Relaxed structures from a DFT study of interstitial O in amorphous In-Zn oxide (In:Zn = 5:1)

They can include metastable forms and reference structures, such as a clean host or a free molecule. Learned potentials proposed many of the starting structures, and made any amorphous part.

A periodic cell (In60O103Zn12, charge -2), relaxed in r2SCAN:
175
Lattice="13.2983 0 0 0 13.2983 0 0 0 13.2983" pbc="T T T"
In 2.818 0.745 0.076
O 5.885 11.186 0.073
In 12.577 5.391 0.315
Zn 6.24 13.105 0.31
O 11.112 6.958 0.406
In 4.296 7.445 0.415
In 7.888 10.432 0.399
In 0.64 11.712 0.372
In 6.794 5.373 0.476
O 8.643 8.395 0.513
O 0.693 0.668 0.555
O 0.455 3.706 0.58
In 10.931 9.082 0.729
O 3.204 2.649 0.855
O 13 9.807 0.948
O 2.779 12.062 0.886
In 10.069 13.085 0.914
O 0.755 6.779 1.014
O 3.008 8.899 1.003
O 10.038 10.958 1.196
O 3.39 5.472 1.371
O 11.485 1.251 1.712
Zn 10.02 4.168 1.68
O 5.985 7.102 1.655
O 8.547 5.58 1.811
O 6.077 0.939 1.864
In 5.009 2.653 1.994
In 1.846 3.852 2.139
O 5.965 4.477 2.279
O 11.668 4.994 2.382
In 7.955 7.798 2.459
O 0.516 11.896 2.486
O 8.921 2.821 2.603
Zn 11.138 6.836 2.619
O 7.606 10.031 2.553
In 0.049 0.606 2.686
Zn 4.71 5.983 2.896
In 1.356 7.458 2.887
O 10.04 8.48 2.895
O 9.24 13.037 2.851
Zn 13.171 10.083 3.037
Zn 2.521 11.577 2.96
In 7.516 1.016 3.285
O 0.81 2.409 3.329
O 12.705 8.013 3.348
In 9.563 10.751 3.271
O 3.546 3.11 3.496
In 7.672 4.43 3.485
O 1.758 9.617 3.516
In 10.45 1.578 3.6
O 1.085 5.306 3.578
O 3.223 7.2 3.733
O 4.317 11.038 3.809
O 2.754 13.249 4.013
O 11.953 0.218 4.168
O 7.631 6.71 4.245
O 11.508 10.474 4.193
O 6.442 2.641 4.309
In 6.437 10.605 4.279
In 12.414 4.698 4.378
O 6.612 12.763 4.454
O 5.615 8.762 4.643
In 3.536 9.188 4.612
In 2.201 1.794 4.795
O 11.277 3.034 4.848
O 10.957 6.251 4.793
O 4.794 5.456 4.874
In 11.39 8.412 4.939
O 8.793 1.384 4.971
In 2.599 5.5 5.038
O 8.521 10.896 5.118
In 4.55 12.815 5.069
In 4.742 3.385 5.275
Zn 5.998 7.031 5.331
O 8.101 4.458 5.48
In 11.908 12.057 5.569
In 9.079 6.213 5.79
In 8.352 12.906 5.938
O 4.113 1.383 5.974
O 2.624 3.635 6.03
O 9.665 8.273 6.138
O 0.686 1.351 6.236
In 7.583 2.648 6.308
O 13.265 4.783 6.305
O 2.039 6.754 6.497
O 10.57 0.142 6.594
O 0.333 11.492 6.554
O 5.349 11.542 6.554
In 11.086 2.176 6.7
O 3.287 9.295 6.681
O 12.462 8.231 6.798
Zn 9.088 10.052 6.893
O 10.988 10.791 7.137
O 7.112 0.855 7.257
In 0.923 3.185 7.343
O 5.604 3.51 7.252
O 5.679 7.132 7.273
O 9.307 2.934 7.454
In 0.175 6.499 7.466
O 8.491 11.792 7.739
In 1.028 13.174 7.662
In 3.44 7.497 7.791
O 8.938 6.164 7.937
In 12.815 10.032 7.887
In 4.379 1.809 8.03
In 4.027 10.711 8.028
In 10.399 7.677 8.084
O 12.281 2.727 8.247
In 6.574 12.342 8.311
In 5.818 5.303 8.41
In 10.45 12.418 8.444
O 2.214 1.757 8.505
Zn 6.824 8.432 8.495
O 8.682 9.018 8.604
O 2.396 11.922 8.597
O 4.701 13.158 8.686
O 11.855 6.178 8.866
O 12.612 12.907 8.918
O 5.984 10.251 8.955
O 1.369 7.184 9.076
O 0.949 4.197 9.253
O 3.971 5.929 9.256
In 8.958 2.624 9.389
O 3.698 8.876 9.417
O 11.439 8.987 9.368
O 7.2 4.105 9.609
O 10.001 0.848 9.69
O 0.566 10.295 9.655
In 12.132 4.155 9.804
O 6.637 6.918 9.802
In 8.502 5.801 10.026
O 4.787 2.278 10.076
O 10.076 4.161 10.305
In 1.665 2.402 10.434
In 1.84 8.784 10.371
O 10.17 11.673 10.404
In 1.746 5.681 10.532
In 9.538 9.613 10.476
O 6.813 12.701 10.486
In 1.82 11.86 10.599
In 4.648 0.209 10.729
In 11.966 0.318 10.746
In 4.746 7.334 10.731
In 11.848 7.298 10.786
O 9.733 7.271 10.865
O 12.917 2.222 11.138
Zn 12.465 10.269 11.138
In 6.013 10.6 11.062
O 4.041 11.505 11.123
In 6.326 2.966 11.22
In 8.777 13.162 11.237
O 2.381 0.559 11.261
O 8.23 2.132 11.393
O 2.556 3.986 11.435
O 12.883 5.509 11.422
O 0.1 8.391 11.532
O 7.916 10.124 11.627
O 2.68 7.217 11.713
O 13.187 12.069 11.71
O 10.973 9.445 12.004
Zn 9.444 3.618 12.127
O 5.017 8.902 12.132
O 8.273 5.267 12.246
O 1.896 10.295 12.167
O 10.783 0.631 12.44
O 5.143 6.008 12.407
O 4.843 0.773 12.694
Zn 9.329 6.865 12.817
In 3.825 4.36 12.938
O 5.8 3.523 13.112
In 3.85 10.549 13.132
O 8.202 12.718 13.237
In 12.419 2.164 13.282
O 10.93 3.755 13.282
In 1.162 8.494 13.286

A periodic cell (In60O103Zn12, charge -2), relaxed in HSE06:
175
Lattice="13.2983 0 0 0 13.2983 0 0 0 13.2983" pbc="T T T"
In 2.799 0.738 0.067
O 5.888 11.164 0.083
In 12.577 5.396 0.324
Zn 6.24 13.09 0.324
O 11.12 6.971 0.42
In 4.347 7.478 0.411
In 7.889 10.419 0.39
In 0.643 11.711 0.376
In 6.787 5.359 0.48
O 8.648 8.394 0.522
O 0.683 0.661 0.555
O 0.437 3.711 0.608
In 10.937 9.094 0.71
O 3.198 2.64 0.837
O 13.009 9.808 0.932
O 2.766 12.052 0.866
In 10.055 13.077 0.913
O 0.743 6.802 1.018
O 3.026 8.896 0.963
O 10.039 10.954 1.207
O 3.38 5.443 1.378
O 11.478 1.242 1.709
Zn 10.029 4.177 1.699
O 5.992 7.078 1.656
O 8.53 5.571 1.818
O 6.116 0.972 1.854
In 4.996 2.641 1.962
In 1.849 3.821 2.149
O 5.98 4.439 2.268
O 11.671 5.012 2.402
In 7.979 7.777 2.458
O 7.616 10.014 2.54
O 0.517 11.899 2.479
O 8.937 2.826 2.628
Zn 11.171 6.862 2.616
In 0.025 0.593 2.679
O 9.227 13.043 2.836
Zn 4.688 5.938 2.878
In 1.355 7.443 2.888
O 10.046 8.484 2.898
Zn 13.184 10.083 3.039
Zn 2.528 11.579 2.967
In 7.515 1.018 3.3
O 0.856 2.349 3.315
In 9.569 10.734 3.271
O 12.723 8.021 3.373
O 3.568 3.071 3.484
In 7.672 4.415 3.489
O 1.779 9.613 3.499
In 10.447 1.567 3.603
O 1.085 5.283 3.583
O 3.201 7.196 3.745
O 4.333 11.032 3.819
O 2.773 13.22 4.06
O 11.939 0.201 4.161
O 11.506 10.472 4.209
In 6.436 10.6 4.223
O 6.46 2.644 4.343
O 7.642 6.714 4.251
In 12.401 4.712 4.399
O 6.599 12.75 4.446
O 5.615 8.773 4.638
In 3.542 9.186 4.604
In 2.214 1.768 4.805
O 11.309 3.013 4.845
O 10.968 6.263 4.82
O 4.778 5.439 4.852
O 8.798 1.361 4.972
In 2.588 5.495 5.044
In 11.402 8.416 4.952
O 8.512 10.901 5.099
In 4.557 12.808 5.097
In 4.735 3.372 5.27
Zn 5.986 7.031 5.313
O 8.147 4.448 5.468
In 11.895 12.062 5.577
In 9.084 6.219 5.787
In 8.326 12.897 5.931
O 4.121 1.387 5.988
O 2.613 3.626 6.006
O 9.684 8.276 6.148
O 0.722 1.345 6.263
In 7.58 2.646 6.301
O 13.282 4.801 6.309
O 2.062 6.728 6.523
O 10.582 0.152 6.604
O 0.306 11.506 6.575
O 5.314 11.569 6.597
In 11.062 2.184 6.697
O 3.307 9.283 6.67
O 12.486 8.252 6.796
Zn 9.09 10.066 6.892
O 7.1 0.846 7.223
O 10.98 10.812 7.154
In 0.923 3.188 7.342
O 5.593 3.521 7.251
O 5.684 7.12 7.263
O 9.285 2.906 7.464
In 0.182 6.519 7.458
O 8.474 11.809 7.73
In 1.015 13.17 7.682
In 3.463 7.493 7.782
O 8.952 6.174 7.933
In 12.796 10.043 7.893
In 4.367 1.826 8.043
In 4.012 10.697 8.028
In 10.389 7.688 8.086
O 12.264 2.766 8.218
In 6.556 12.358 8.31
In 5.817 5.309 8.401
In 10.433 12.44 8.444
O 2.216 1.788 8.525
Zn 6.819 8.443 8.509
O 8.683 9.025 8.609
O 2.402 11.932 8.606
O 4.71 13.201 8.716
O 11.857 6.194 8.852
O 12.602 12.925 8.935
O 5.965 10.26 8.963
O 1.348 7.163 9.087
O 3.99 5.94 9.243
O 0.93 4.186 9.265
In 8.982 2.637 9.402
O 3.677 8.867 9.402
O 11.43 8.982 9.364
O 7.211 4.136 9.597
O 0.57 10.288 9.641
O 10 0.855 9.706
In 12.124 4.183 9.771
O 6.627 6.924 9.802
In 8.496 5.824 10.018
O 4.815 2.287 10.089
O 10.083 4.178 10.297
In 1.65 2.404 10.446
In 1.825 8.769 10.354
O 10.133 11.68 10.383
In 1.708 5.676 10.544
In 9.537 9.628 10.473
O 6.821 12.696 10.486
In 1.834 11.853 10.602
In 4.658 0.225 10.746
In 4.726 7.328 10.726
In 11.971 0.309 10.766
In 11.853 7.3 10.762
O 9.747 7.264 10.862
Zn 12.487 10.26 11.147
In 6.02 10.61 11.059
O 4.055 11.517 11.129
O 12.921 2.198 11.159
In 6.344 3.011 11.197
In 8.776 13.168 11.234
O 2.377 0.56 11.26
O 8.228 2.157 11.378
O 2.54 3.993 11.438
O 12.864 5.514 11.422
O 0.092 8.387 11.532
O 7.905 10.092 11.627
O 2.661 7.211 11.685
O 13.205 12.059 11.714
O 10.964 9.467 11.997
Zn 9.453 3.65 12.123
O 5.013 8.902 12.107
O 1.907 10.279 12.138
O 8.262 5.28 12.25
O 10.781 0.602 12.445
O 5.124 6.023 12.418
O 4.819 0.732 12.719
Zn 9.336 6.877 12.811
In 3.809 4.373 12.935
O 5.778 3.543 13.073
In 3.849 10.555 13.107
O 8.207 12.7 13.22
In 12.419 2.168 13.293
O 10.93 3.753 13.296
In 1.175 8.492 13.272
